Relaxed point defects in ZnMgGa2Al2Te2Se6 (Cmm2)

Each is one defect in a periodic cell, named by the atoms that it adds and removes. Nearby atoms may have rearranged, and its site needn't be the most stable one. Unless it was free, the lattice is the bulk crystal's, which may come from another functional.

Zn in place of one Se atom (Al8Ga8Mg4Se23Te8Zn5, charge -2), relaxed in r2SCAN+rVV10:
56
Lattice="7.8382 -7.9446 0 -7.8382 -7.9446 0 0 0 -11.6076" pbc="T T T"
Zn -3.887 -11.93 -11.454
Zn 3.897 -11.932 -11.456
Zn 0.003 -7.95 -11.48
Zn -0.003 -0.012 -11.486
Te -5.603 -7.938 -10.208
Te 5.614 -7.879 -10.178
Te -1.746 -3.963 -10.052
Te 1.745 -4.006 -10.06
Te -1.763 -11.997 -10.017
Te 1.748 -12.017 -10.042
Te 2.116 -7.966 -9.97
Te -2.127 -7.942 -10.006
Ga -5.837 -9.859 -8.531
Ga 5.828 -9.821 -8.524
Ga -1.944 -10.008 -8.418
Ga 1.939 -10.047 -8.408
Ga -1.932 -5.934 -8.341
Ga 2.01 -5.938 -8.317
Ga 1.689 -14.09 -8.226
Ga -1.568 -14.034 -8.167
Se -3.949 -10.084 -6.987
Se 3.948 -10.095 -6.981
Se -3.883 -5.817 -7.003
Se 3.95 -5.828 -6.964
Se 0.001 -1.547 -7.043
Se -0.003 -9.996 -6.914
Se 0.026 -5.982 -6.899
Zn 0.108 -14.594 -6.337
Mg -3.895 -7.914 -5.627
Mg 3.86 -7.934 -5.609
Mg -0.013 -3.767 -5.607
Mg -0.039 -12.199 -5.475
Se -2.149 -11.863 -4.06
Se 2.082 -11.843 -4.062
Se -5.986 -7.957 -4.103
Se 5.922 -7.981 -4.053
Se -1.846 -7.946 -4.067
Se 1.805 -7.936 -4.066
Se -2.087 -3.944 -4.091
Se 2.049 -3.942 -4.08
Al 1.936 -13.863 -2.762
Al -5.846 -9.925 -2.667
Al -1.955 -9.915 -2.658
Al 1.97 -9.898 -2.65
Al -1.963 -5.947 -2.717
Al 1.935 -5.938 -2.71
Al 5.854 -5.936 -2.726
Al 5.854 -9.945 -2.647
Se -0.01 -13.836 -1.332
Se -3.93 -6.008 -1.32
Se 3.892 -6.018 -1.293
Se -0.014 -5.886 -1.272
Se 0.008 -2.065 -1.281
Se 0.005 -10.004 -1.241
Se -3.897 -9.868 -1.237
Se 3.918 -9.842 -1.212

Zn in place of one Se atom (Al8Ga8Mg4Se23Te8Zn5, charge -4), loosely relaxed in r2SCAN+rVV10:
56
Lattice="7.8382 -7.9446 0 -7.8382 -7.9446 0 0 0 -11.6076" pbc="T T T"
Zn 0.015 -7.905 -11.47
Zn 7.78 -7.904 -11.468
Zn 4.036 -4.19 -11.511
Zn -3.829 -3.973 -11.473
Te 1.813 -4.113 -10.329
Te -1.654 -12.092 -10.107
Te 1.821 -11.903 -10.053
Te -5.712 -7.976 -10.062
Te 2.202 -7.957 -10.067
Te -2.179 -7.946 -10.116
Te -1.725 -4.012 -10.011
Te 5.83 -8.202 -9.741
Ga -1.979 -10.022 -8.555
Ga 1.976 -5.889 -8.493
Ga 1.986 -9.913 -8.353
Ga -5.882 -5.995 -8.431
Ga -1.947 -5.973 -8.398
Ga 5.888 -6.043 -8.363
Ga 1.47 -2.115 -8.336
Ga -1.318 -2.237 -7.864
Se -3.91 -10.293 -7.266
Se -0.083 -9.634 -7.071
Se 0.015 -13.84 -6.919
Se 3.844 -10.138 -6.938
Se -3.936 -5.933 -6.93
Se 0.06 -5.848 -6.949
Se 3.902 -5.849 -6.943
Se -6.832 -8.958 -5.865
Mg -4.285 -8.258 -5.872
Mg 0.146 -3.47 -5.716
Mg 0.009 -11.687 -5.591
Mg 3.852 -8.035 -5.61
Se -2.076 -11.908 -4.097
Se 2.075 -11.69 -4.092
Se -2.239 -8.005 -4.132
Se 5.963 -7.967 -4.071
Se 1.755 -7.923 -4.102
Se -1.988 -3.921 -4.137
Se 2.058 -4.058 -3.998
Zn -6.217 -7.982 -3.78
Al 1.913 -13.771 -2.868
Al -2.055 -5.957 -2.796
Al -2.045 -9.94 -2.68
Al 1.944 -9.828 -2.659
Al 1.93 -5.99 -2.689
Al 5.886 -5.971 -2.721
Al -1.964 -2.01 -2.655
Al 1.957 -2.064 -2.565
Se -0.091 -5.946 -1.367
Se -0.047 -13.795 -1.282
Se -0.039 -9.951 -1.295
Se 3.946 -6.178 -1.339
Se -3.968 -5.936 -1.349
Se 3.91 -9.834 -1.245
Se -3.853 -10.02 -1.134
Se -0.12 -2.117 -1.132

Zn in place of one Se atom (Al8Ga8Mg4Se23Te8Zn5, charge -1, atomic moments summing to 0.5 μB), loosely relaxed in r2SCAN+rVV10:
56
Lattice="7.8382 -7.9446 0 -7.8382 -7.9446 0 0 0 -11.6076" pbc="T T T"
Zn -3.888 -11.914 -11.466
Zn 3.875 -11.927 -11.466
Zn 0.002 -7.965 -11.529
Zn -0.008 -15.866 -11.444
Te 5.577 -7.887 -10.162
Te -5.6 -7.898 -10.144
Te -1.76 -3.95 -10.07
Te 1.738 -3.971 -10.073
Te -1.782 -12.023 -9.966
Te 1.762 -12.032 -9.958
Te -2.12 -7.96 -10.023
Te 2.099 -7.975 -9.99
Ga -5.818 -9.858 -8.51
Ga 5.819 -9.835 -8.513
Ga -1.932 -9.995 -8.396
Ga 1.94 -10.01 -8.376
Ga -1.889 -5.941 -8.395
Ga 1.951 -5.939 -8.377
Ga 5.954 -6.08 -8.156
Ga -5.884 -6.085 -8.147
Se -3.934 -10.068 -6.969
Se 3.95 -10.072 -6.96
Se 0.001 -1.542 -7.045
Se 0 -9.985 -6.885
Se 0.022 -5.983 -6.912
Se -3.751 -5.778 -6.927
Se 3.812 -5.784 -6.914
Zn 0.041 -14.712 -6.787
Mg -0.015 -12.27 -5.597
Mg -3.876 -7.916 -5.586
Mg 3.859 -7.923 -5.576
Mg -0.01 -3.776 -5.582
Se -2.098 -11.916 -4.095
Se 2.064 -11.91 -4.093
Se -5.986 -7.934 -4.095
Se -1.825 -7.948 -4.052
Se 1.799 -7.943 -4.06
Se 5.951 -7.942 -4.058
Se -2.079 -3.934 -4.072
Se 2.053 -3.932 -4.066
Al -1.972 -13.879 -2.69
Al 1.953 -13.878 -2.711
Al -5.859 -9.908 -2.663
Al -1.94 -9.946 -2.686
Al 1.945 -9.939 -2.688
Al -1.956 -5.945 -2.698
Al 1.946 -5.942 -2.698
Al 5.866 -9.922 -2.648
Se -0.001 -13.826 -1.288
Se -3.886 -9.856 -1.256
Se -3.917 -6.022 -1.288
Se 3.901 -6.02 -1.274
Se -0.003 -5.876 -1.261
Se 0.01 -2.027 -1.26
Se 0.003 -10.044 -1.245
Se 3.891 -9.859 -1.249

Zn in place of one Se atom (Al8Ga8Mg4Se23Te8Zn5, charge -3, atomic moments summing to 0.5 μB), loosely relaxed in r2SCAN+rVV10:
56
Lattice="7.8382 -7.9446 0 -7.8382 -7.9446 0 0 0 -11.6076" pbc="T T T"
Zn 0.001 -7.942 -11.476
Zn 0.002 -0.004 -11.479
Zn -3.859 -11.955 -11.444
Zn -3.919 -3.984 -11.434
Te -5.571 -7.887 -10.277
Te 5.62 -7.869 -10.164
Te 1.765 -12.051 -10.056
Te 1.773 -4.059 -10.131
Te -1.738 -11.971 -10.01
Te -2.115 -7.925 -9.98
Te 2.115 -7.948 -9.979
Te -1.725 -3.926 -10.026
Ga -5.919 -9.842 -8.559
Ga 5.808 -9.792 -8.468
Ga -1.948 -10 -8.379
Ga 1.896 -10.05 -8.421
Ga 1.699 -14.129 -8.251
Ga -1.914 -5.909 -8.326
Ga 2.032 -5.914 -8.333
Ga -1.535 -14.012 -8.165
Se -3.95 -10.083 -7.008
Se 3.912 -10.102 -6.979
Se -3.88 -5.832 -7.002
Se 3.969 -5.834 -6.965
Se -0.022 -9.983 -6.865
Se 0.053 -5.932 -6.892
Se -0.099 -1.479 -6.937
Zn 0.132 -14.615 -6.339
Mg -3.892 -7.943 -5.641
Mg 3.872 -7.945 -5.618
Mg -0.033 -3.712 -5.588
Mg -0.06 -12.211 -5.492
Se -2.16 -11.879 -4.071
Se 2.061 -11.855 -4.055
Se -5.967 -7.96 -4.082
Se -1.838 -7.976 -4.091
Se 5.935 -7.998 -4.071
Se 1.821 -7.936 -4.058
Se -2.103 -3.951 -4.106
Se 2.041 -3.943 -4.071
Al 1.929 -13.866 -2.738
Al -5.829 -9.93 -2.651
Al -1.94 -9.938 -2.684
Al -1.989 -5.969 -2.748
Al 5.826 -5.958 -2.743
Al 1.925 -5.938 -2.696
Al -1.967 -2.014 -2.673
Al 1.982 -9.905 -2.649
Se -0.04 -13.845 -1.346
Se -3.932 -6.007 -1.31
Se 3.883 -6.031 -1.289
Se -0.048 -5.897 -1.293
Se 0.013 -2.065 -1.283
Se 0.013 -9.999 -1.246
Se -3.868 -9.888 -1.237
Se 3.939 -9.852 -1.221

Zn in place of one Te atom (Al8Ga8Mg4Se24Te7Zn5, charge +2), loosely relaxed in r2SCAN+rVV10:
56
Lattice="7.8382 -7.9446 0 -7.8382 -7.9446 0 0 0 -11.6076" pbc="T T T"
Zn -3.896 -11.912 -11.536
Zn -3.894 -3.985 -11.537
Te 1.769 -12.029 -10.096
Te -1.746 -11.907 -10.062
Te 2.033 -7.952 -10.064
Te -1.747 -3.996 -10.058
Te 1.767 -3.872 -10.091
Te -2.239 -7.952 -9.996
Te 5.729 -7.949 -10.048
Zn -4.836 -7.95 -9.559
Ga -1.947 -13.886 -8.409
Ga 1.959 -9.995 -8.408
Ga 1.956 -5.911 -8.406
Ga -1.942 -2.013 -8.41
Ga -1.93 -9.989 -8.348
Ga -5.876 -9.928 -8.321
Ga -5.879 -5.979 -8.329
Ga -1.933 -5.916 -8.346
Se 3.927 -10.107 -6.975
Se 3.924 -5.792 -6.974
Se 0.005 -14.105 -6.943
Se -3.914 -10.074 -6.91
Se 0.027 -9.79 -6.93
Se 0.024 -6.111 -6.928
Se -3.918 -5.824 -6.913
Se 0.008 -1.795 -6.939
Mg 3.887 -7.95 -5.57
Mg 0.001 -11.937 -5.528
Mg -3.921 -7.948 -5.466
Mg 0.001 -3.965 -5.525
Se -2.129 -11.903 -4.096
Se 2.087 -11.924 -4.057
Se -6.057 -7.948 -4.071
Se 1.807 -7.949 -4.067
Se 5.975 -7.949 -4.071
Se -2.129 -3.995 -4.096
Se 2.088 -3.973 -4.055
Se -1.815 -7.948 -4.048
Al 5.822 -9.957 -2.721
Al -1.99 -9.932 -2.68
Al 1.952 -9.934 -2.684
Al -5.881 -5.966 -2.693
Al -1.991 -5.965 -2.679
Al 1.954 -5.965 -2.684
Al 5.822 -5.94 -2.721
Al 1.956 -1.987 -2.693
Se -0.027 -13.761 -1.286
Se -0.025 -10.051 -1.256
Se -0.024 -5.845 -1.258
Se -0.027 -2.135 -1.285
Se 3.906 -9.852 -1.248
Se -3.948 -9.82 -1.233
Se -3.948 -6.079 -1.23
Se 3.908 -6.046 -1.247
Zn 7.483 -7.947 -0.299
Zn -0.02 -7.947 -0.066

Zn in place of one Te atom (Al8Ga8Mg4Se24Te7Zn5, charge +4), loosely relaxed in r2SCAN+rVV10:
56
Lattice="7.8382 -7.9446 0 -7.8382 -7.9446 0 0 0 -11.6076" pbc="T T T"
Zn -0.015 -7.95 -11.55
Zn 3.918 -11.801 -11.392
Zn 3.921 -4.107 -11.389
Te 1.708 -12.01 -10.072
Te 2.134 -7.948 -10.075
Te 1.708 -3.891 -10.075
Te -1.74 -11.926 -10.044
Te 5.778 -7.945 -9.985
Te -1.743 -3.97 -10.042
Te -2.143 -7.953 -9.868
Ga -1.947 -13.884 -8.353
Ga 1.935 -9.919 -8.4
Ga 1.952 -5.974 -8.399
Ga -1.963 -2.008 -8.356
Ga -1.967 -10.077 -8.297
Ga -1.947 -5.83 -8.301
Ga 1.997 -13.441 -8.005
Ga 1.975 -2.452 -8.011
Se 3.893 -10.103 -6.95
Se 0.024 -14.082 -6.864
Se -0.008 -9.764 -6.921
Se 0.009 -6.137 -6.921
Se 3.907 -5.794 -6.947
Se 0.007 -1.817 -6.863
Se -3.872 -10.107 -6.799
Se -3.849 -5.79 -6.798
Mg -0.06 -11.887 -5.477
Mg 3.845 -7.95 -5.538
Mg -0.061 -4.013 -5.477
Mg -3.971 -7.948 -5.433
Se -2.186 -11.917 -4.079
Se -6.119 -7.95 -4.076
Se 5.947 -7.95 -4.061
Se -2.185 -3.982 -4.077
Se 2.052 -11.897 -4.048
Se -1.85 -7.951 -4.024
Se 1.758 -7.95 -4.047
Se 2.05 -4.003 -4.047
Al 1.803 -13.892 -2.752
Al -1.909 -9.962 -2.71
Al 5.78 -9.941 -2.699
Al 5.778 -5.959 -2.7
Al -1.91 -5.94 -2.711
Al 1.808 -2.007 -2.749
Al 1.923 -9.913 -2.648
Al 1.921 -5.986 -2.648
Se -0.076 -13.752 -1.257
Se -3.993 -10.008 -1.325
Se -3.997 -5.892 -1.331
Se -0.073 -2.15 -1.258
Se -0.036 -10.044 -1.202
Se 3.878 -9.827 -1.217
Se 3.876 -6.077 -1.219
Se -0.038 -5.856 -1.202
Zn 7.472 -7.952 -0.281
Zn -3.755 -7.947 -0.184

Zn in place of one Te atom (Al8Ga8Mg4Se24Te7Zn5, charge -2), relaxed in r2SCAN+rVV10:
56
Lattice="7.8382 -7.9446 0 -7.8382 -7.9446 0 0 0 -11.6076" pbc="T T T"
Zn 3.859 -11.892 -11.47
Zn -7.353 -7.938 -11.48
Zn -0.205 -7.946 -11.45
Zn 3.865 -4.016 -11.469
Te 1.716 -11.946 -10.059
Te 2.057 -7.96 -10.104
Te 5.881 -7.938 -10.13
Te 1.714 -3.982 -10.068
Te -1.798 -11.887 -10.028
Zn -5.502 -7.955 -10.024
Te -1.802 -4.008 -10.029
Te -2.485 -7.943 -9.947
Ga 1.976 -9.97 -8.464
Ga -5.62 -9.754 -8.473
Ga 1.96 -5.955 -8.464
Ga -1.881 -13.941 -8.41
Ga -5.65 -6.176 -8.44
Ga -1.86 -1.944 -8.423
Ga -2.007 -9.957 -8.292
Ga -2.015 -5.932 -8.287
Se 0.039 -14.038 -6.958
Se 3.953 -10.047 -7.019
Se 0.046 -9.754 -6.968
Se 0.033 -6.144 -6.961
Se 3.928 -5.853 -7.013
Se 0.071 -1.857 -6.98
Se -3.808 -10.229 -6.729
Se -3.816 -5.673 -6.721
Mg -0.034 -11.918 -5.604
Mg -3.916 -7.953 -5.588
Mg 3.887 -7.953 -5.584
Mg -0.026 -3.968 -5.611
Se -2.118 -11.926 -4.09
Se 2.028 -11.885 -4.052
Se 5.967 -7.951 -4.091
Se -6.013 -7.948 -4.081
Se -2.11 -3.967 -4.091
Se -1.866 -7.953 -4.039
Se 1.808 -7.949 -4.05
Se 2.026 -4.005 -4.045
Al 1.909 -13.897 -2.69
Al -2.009 -9.951 -2.689
Al 5.867 -9.93 -2.694
Al 5.869 -5.968 -2.7
Al -2.005 -5.947 -2.697
Al 1.907 -1.994 -2.682
Al 1.917 -9.924 -2.642
Al 1.918 -5.972 -2.644
Se -0.033 -13.836 -1.291
Se -3.96 -9.887 -1.266
Se 3.905 -9.848 -1.267
Se 3.909 -6.055 -1.273
Se -3.957 -6.014 -1.277
Se -0.035 -2.056 -1.285
Se -0.072 -10 -1.239
Se -0.072 -5.895 -1.242

Zn in place of one Te atom (Al8Ga8Mg4Se24Te7Zn5, charge -4), relaxed in r2SCAN+rVV10:
56
Lattice="7.8382 -7.9446 0 -7.8382 -7.9446 0 0 0 -11.6076" pbc="T T T"
Zn -7.26 -8.191 -11.571
Zn 3.872 -3.947 -11.554
Zn 3.924 -11.851 -11.41
Zn -0.241 -7.994 -11.396
Te -1.745 -11.857 -10.209
Te 5.955 -8.034 -10.154
Te 2.051 -7.969 -10.088
Te 1.76 -11.889 -10.042
Zn -5.49 -8.04 -9.976
Te -2.503 -7.994 -10.044
Te -1.729 -3.968 -10.023
Te 1.811 -3.755 -10.011
Ga -1.822 -13.886 -8.608
Ga 1.999 -5.85 -8.57
Ga -5.639 -6.168 -8.481
Ga 1.852 -9.927 -8.353
Ga -1.967 -6.027 -8.432
Ga -1.895 -1.953 -8.344
Ga -2.576 -10.159 -8.17
Ga -5.357 -9.619 -7.994
Se 0.038 -14.039 -7.052
Se 0.074 -6.188 -7.079
Se 4.011 -5.753 -7.139
Se 3.896 -9.953 -6.972
Se -0.133 -9.832 -7.011
Se -3.739 -5.602 -6.855
Se -0.032 -1.895 -6.87
Mg -0.009 -11.94 -5.642
Se -4.394 -10.095 -5.638
Mg 3.891 -7.801 -5.611
Mg -0.094 -4.088 -5.636
Mg -3.938 -7.661 -5.405
Se 1.821 -8.016 -4.052
Se 5.94 -7.901 -4.079
Se -6.099 -7.593 -4.079
Se 1.898 -4.374 -4.064
Se -2.146 -4.006 -4.065
Se -2.029 -11.994 -4.034
Se 2.026 -11.861 -4.027
Se -1.796 -7.844 -4.002
Al -5.65 -9.944 -3.367
Al -1.953 -9.932 -2.748
Al -1.893 -1.984 -2.738
Al 1.87 -13.766 -2.566
Al 1.982 -9.93 -2.643
Al 1.867 -6.135 -2.551
Al 5.89 -5.992 -2.601
Al -1.989 -5.916 -2.59
Se 0.203 -2.079 -1.642
Se -3.99 -9.893 -1.519
Se -0.026 -9.992 -1.267
Se 3.984 -9.849 -1.281
Se 3.889 -6.079 -1.219
Se -3.969 -5.967 -1.2
Se -0.043 -13.883 -1.138
Se -0.069 -5.925 -1.12

Zn in place of one Te atom (Al8Ga8Mg4Se24Te7Zn5, charge +1, atomic moments summing to 0.6 μB), loosely relaxed in r2SCAN+rVV10:
56
Lattice="7.8382 -7.9446 0 -7.8382 -7.9446 0 0 0 -11.6076" pbc="T T T"
Zn -0.075 -7.952 -11.593
Zn 3.918 -11.914 -11.504
Zn 3.917 -3.981 -11.504
Te 1.737 -11.923 -10.105
Te 2.046 -7.951 -10.069
Te 1.736 -3.976 -10.105
Te -1.765 -11.894 -10.047
Te -2.305 -7.951 -9.962
Te 5.74 -7.949 -10.028
Te -1.763 -4.007 -10.047
Zn -4.963 -7.952 -9.6
Ga -5.804 -9.926 -8.45
Ga -5.807 -5.977 -8.454
Ga -1.911 -13.878 -8.388
Ga 1.963 -9.958 -8.406
Ga 1.961 -5.942 -8.408
Ga -1.91 -2.021 -8.39
Ga -1.966 -9.982 -8.309
Ga -1.968 -5.92 -8.31
Se 0.063 -14.07 -6.982
Se 3.937 -10.087 -6.973
Se 3.934 -5.813 -6.973
Se 0.063 -1.83 -6.982
Se -3.908 -10.143 -6.867
Se 0.027 -9.777 -6.925
Se 0.026 -6.123 -6.926
Se -3.911 -5.758 -6.869
Mg 0.008 -11.94 -5.556
Mg 3.901 -7.95 -5.564
Mg 0.007 -3.961 -5.556
Mg -3.934 -7.95 -5.543
Se -2.111 -11.91 -4.089
Se -6.04 -7.949 -4.071
Se -1.852 -7.949 -4.055
Se 1.81 -7.949 -4.066
Se 5.996 -7.949 -4.074
Se -2.112 -3.988 -4.089
Se 2.078 -11.915 -4.046
Se 2.078 -3.984 -4.047
Al 5.837 -9.954 -2.718
Al -1.998 -9.93 -2.683
Al 1.948 -9.926 -2.672
Al -5.875 -5.966 -2.695
Al -1.997 -5.968 -2.682
Al 1.947 -5.972 -2.671
Al 5.837 -5.945 -2.719
Al 1.963 -1.988 -2.695
Se -0.015 -13.769 -1.276
Se -0.038 -10.028 -1.255
Se 3.918 -9.851 -1.256
Se 3.919 -6.046 -1.256
Se -0.038 -5.875 -1.253
Se -0.016 -2.128 -1.277
Se -3.951 -9.836 -1.229
Se -3.95 -6.061 -1.228
Zn 7.494 -7.948 -0.264

Zn in place of one Te atom (Al8Ga8Mg4Se24Te7Zn5, charge +3, atomic moments summing to 0.5 μB), loosely relaxed in r2SCAN+rVV10:
56
Lattice="7.8382 -7.9446 0 -7.8382 -7.9446 0 0 0 -11.6076" pbc="T T T"
Zn 0.004 -7.948 -11.549
Zn 3.904 -11.816 -11.356
Zn 3.897 -4.085 -11.358
Te 1.716 -12.083 -10.026
Te -1.749 -11.916 -10.02
Te 2.112 -7.948 -10.011
Te 5.73 -7.946 -10.006
Te -1.745 -3.983 -10.015
Te 1.714 -3.82 -10.026
Te -2.116 -7.952 -9.863
Ga 1.935 -10.003 -8.377
Ga 1.936 -5.893 -8.376
Ga -2.001 -10.064 -8.258
Ga -5.877 -9.836 -8.273
Ga -5.878 -6.052 -8.262
Ga 5.874 -5.953 -8.349
Ga -1.998 -5.838 -8.26
Ga -1.965 -1.996 -8.35
Se -0.03 -14.116 -6.881
Se 3.901 -10.117 -6.934
Se -0.013 -9.776 -6.906
Se -0.012 -6.122 -6.905
Se 3.903 -5.783 -6.933
Se -0.03 -1.783 -6.885
Se -3.954 -10.097 -6.841
Se -3.95 -5.805 -6.839
Mg 3.865 -7.951 -5.551
Mg -0.015 -11.929 -5.528
Mg -3.917 -7.952 -5.459
Mg -0.013 -3.967 -5.531
Se -2.142 -11.912 -4.077
Se -6.08 -7.951 -4.078
Se -2.141 -3.987 -4.077
Se 2.068 -11.905 -4.043
Se -1.826 -7.95 -4.012
Se 1.786 -7.951 -4.036
Se 5.945 -7.949 -4.035
Se 2.068 -3.996 -4.043
Al 1.826 -13.899 -2.745
Al -1.893 -9.957 -2.699
Al 5.787 -9.949 -2.687
Al 5.786 -5.951 -2.686
Al -1.894 -5.944 -2.699
Al 1.825 -2.002 -2.745
Al 1.931 -9.923 -2.642
Al 1.931 -5.977 -2.643
Se -0.058 -13.761 -1.252
Se -3.982 -9.997 -1.315
Se -3.982 -5.905 -1.314
Se -0.058 -2.14 -1.252
Se -0.024 -10.047 -1.19
Se 3.881 -9.849 -1.208
Se 3.88 -6.054 -1.207
Se -0.024 -5.851 -1.192
Zn 7.481 -7.95 -0.244
Zn -3.818 -7.952 -0.103

Zn in place of one Te atom (Al8Ga8Mg4Se24Te7Zn5, charge -1, atomic moments summing to 0.7 μB), relaxed in r2SCAN+rVV10:
56
Lattice="7.8382 -7.9446 0 -7.8382 -7.9446 0 0 0 -11.6076" pbc="T T T"
Zn -7.441 -7.946 -11.582
Zn -0.223 -7.952 -11.47
Zn -3.923 -3.977 -11.481
Zn 3.915 -3.972 -11.481
Zn -5.577 -7.947 -10.145
Te 2.022 -7.949 -10.101
Te 5.87 -7.95 -10.146
Te 1.787 -12.086 -10.023
Te -1.749 -11.887 -10.032
Te -2.509 -7.951 -9.973
Te -1.748 -4.013 -10.034
Te 1.787 -3.818 -10.022
Ga 1.964 -10.007 -8.472
Ga 1.964 -5.894 -8.467
Ga -1.886 -13.95 -8.435
Ga -1.882 -1.95 -8.437
Ga -2.007 -9.956 -8.316
Ga -5.709 -9.627 -8.321
Ga -5.711 -6.276 -8.315
Ga -2.011 -5.943 -8.317
Se 3.942 -10.057 -7.031
Se 0.035 -9.765 -6.978
Se 0.03 -6.134 -6.978
Se 3.94 -5.844 -7.026
Se 0.016 -14.07 -6.929
Se 0.021 -1.83 -6.933
Se -3.843 -10.175 -6.757
Se -3.843 -5.726 -6.754
Mg -0.02 -11.917 -5.589
Mg 3.886 -7.952 -5.591
Mg -0.019 -3.981 -5.59
Mg -3.879 -7.951 -5.51
Se -2.119 -11.921 -4.1
Se 2.046 -11.884 -4.056
Se 5.959 -7.951 -4.086
Se -6.016 -7.95 -4.081
Se -2.118 -3.978 -4.101
Se 2.046 -4.014 -4.055
Se -1.81 -7.95 -4.028
Se 1.819 -7.949 -4.043
Al 1.917 -13.893 -2.697
Al -1.985 -9.955 -2.688
Al 5.849 -9.936 -2.704
Al 5.848 -5.964 -2.705
Al -1.985 -5.944 -2.688
Al 1.916 -2.005 -2.696
Al 1.926 -9.926 -2.64
Al 1.927 -5.973 -2.64
Se -0.038 -13.815 -1.311
Se -3.947 -9.865 -1.282
Se -3.947 -6.03 -1.282
Se -0.038 -2.082 -1.308
Se -0.056 -10.014 -1.224
Se 3.906 -9.861 -1.248
Se 3.907 -6.035 -1.247
Se -0.056 -5.888 -1.223

Zn in place of one Te atom (Al8Ga8Mg4Se24Te7Zn5, charge -3, atomic moments summing to 0.7 μB), relaxed in r2SCAN+rVV10:
56
Lattice="7.8382 -7.9446 0 -7.8382 -7.9446 0 0 0 -11.6076" pbc="T T T"
Zn -3.966 -11.867 -11.57
Zn 3.953 -11.876 -11.423
Zn -0.235 -7.99 -11.442
Te -1.755 -11.841 -10.183
Te 5.944 -8.027 -10.162
Zn -5.507 -8.101 -10.055
Te -2.505 -7.966 -10.093
Te 2.03 -7.968 -10.087
Te 1.8 -12.015 -10.003
Te -1.7 -3.96 -10.03
Te 1.844 -3.637 -9.961
Ga -1.846 -13.891 -8.609
Ga 1.995 -5.822 -8.553
Ga -1.972 -6.014 -8.457
Ga 1.84 -9.963 -8.361
Ga -5.71 -6.272 -8.384
Ga -1.891 -1.949 -8.35
Ga -2.569 -10.096 -8.218
Ga -5.33 -9.583 -7.907
Se 0.055 -6.173 -7.083
Se 4.006 -5.754 -7.131
Se 0.009 -14.068 -7.028
Se 3.895 -9.968 -6.984
Se -0.156 -9.834 -7.022
Se -3.788 -5.668 -6.892
Se -0.006 -1.872 -6.877
Se -4.359 -10.097 -5.656
Mg -0.014 -11.933 -5.632
Mg 3.888 -7.818 -5.609
Mg -0.081 -4.071 -5.632
Mg -3.908 -7.666 -5.351
Se 5.937 -7.901 -4.069
Se -6.103 -7.611 -4.087
Se 1.915 -4.361 -4.07
Se -2.147 -4.005 -4.081
Se -2.039 -11.985 -4.033
Se 2.032 -11.862 -4.044
Se 1.824 -8.012 -4.047
Se -1.759 -7.849 -3.993
Al -5.658 -9.948 -3.343
Al -1.931 -9.932 -2.732
Al -1.902 -1.989 -2.738
Al 1.871 -13.767 -2.585
Al 1.989 -9.934 -2.648
Al 1.874 -6.126 -2.553
Al 5.873 -5.989 -2.6
Al -1.973 -5.909 -2.598
Se 0.197 -2.079 -1.633
Se -3.982 -9.873 -1.517
Se -0.006 -10.011 -1.252
Se 3.981 -9.861 -1.268
Se 3.883 -6.069 -1.199
Se -3.964 -5.971 -1.223
Se -0.045 -13.864 -1.148
Se -0.056 -5.904 -1.119
Zn -7.325 -8.155 -0.006

Ga in place of one Se atom (Al8Ga9Mg4Se23Te8Zn4, charge +1), relaxed in r2SCAN+rVV10:
56
Lattice="7.8382 -7.9446 0 -7.8382 -7.9446 0 0 0 -11.6076" pbc="T T T"
Zn -3.858 -11.92 -11.49
Zn -0.127 -7.964 -11.531
Zn 7.726 -7.925 -11.541
Zn -3.919 -3.993 -11.475
Te 5.445 -8.033 -10.282
Te 2.016 -7.9 -10.055
Te -1.726 -4.023 -10.062
Te 1.776 -3.911 -10.102
Te -1.73 -12.035 -10
Te -2.284 -7.984 -10.038
Te 1.819 -11.979 -9.888
Te -5.904 -7.727 -9.864
Ga -5.793 -9.887 -8.459
Ga 5.803 -9.911 -8.533
Ga 5.738 -6.183 -8.457
Ga -1.973 -10.003 -8.415
Ga 1.965 -9.88 -8.396
Ga -1.843 -6.008 -8.396
Ga 1.959 -5.89 -8.417
Ga -5.627 -5.766 -7.933
Ga 0.067 -14.81 -7.483
Se -0.016 -1.594 -7.061
Se 3.937 -10.065 -6.969
Se -0.015 -9.773 -6.957
Se 3.887 -5.817 -6.966
Se -3.923 -10.117 -6.937
Se 0.075 -5.982 -6.914
Se -3.575 -5.773 -6.745
Mg -3.846 -7.991 -5.512
Mg 3.885 -7.94 -5.546
Mg -0.007 -3.814 -5.523
Mg 0.028 -11.76 -5.41
Se -2.114 -11.91 -4.092
Se 2.128 -11.928 -4.061
Se 1.81 -7.958 -4.053
Se -5.986 -7.943 -4.089
Se 6.002 -7.922 -4.08
Se -2.084 -3.928 -4.056
Se 2.079 -3.949 -4.055
Se -1.792 -7.955 -4.011
Al -1.96 -13.891 -2.686
Al -5.86 -9.916 -2.664
Al 1.962 -9.93 -2.654
Al 5.884 -9.909 -2.659
Al -5.867 -5.976 -2.673
Al 1.94 -5.957 -2.68
Al -1.958 -5.938 -2.67
Al -1.954 -9.93 -2.636
Se 0.004 -13.799 -1.273
Se 3.917 -6.023 -1.277
Se 0.017 -2.051 -1.252
Se 0.007 -10.061 -1.219
Se 3.91 -9.871 -1.245
Se -3.913 -9.835 -1.222
Se -3.917 -6.049 -1.247
Se -0.007 -5.874 -1.242
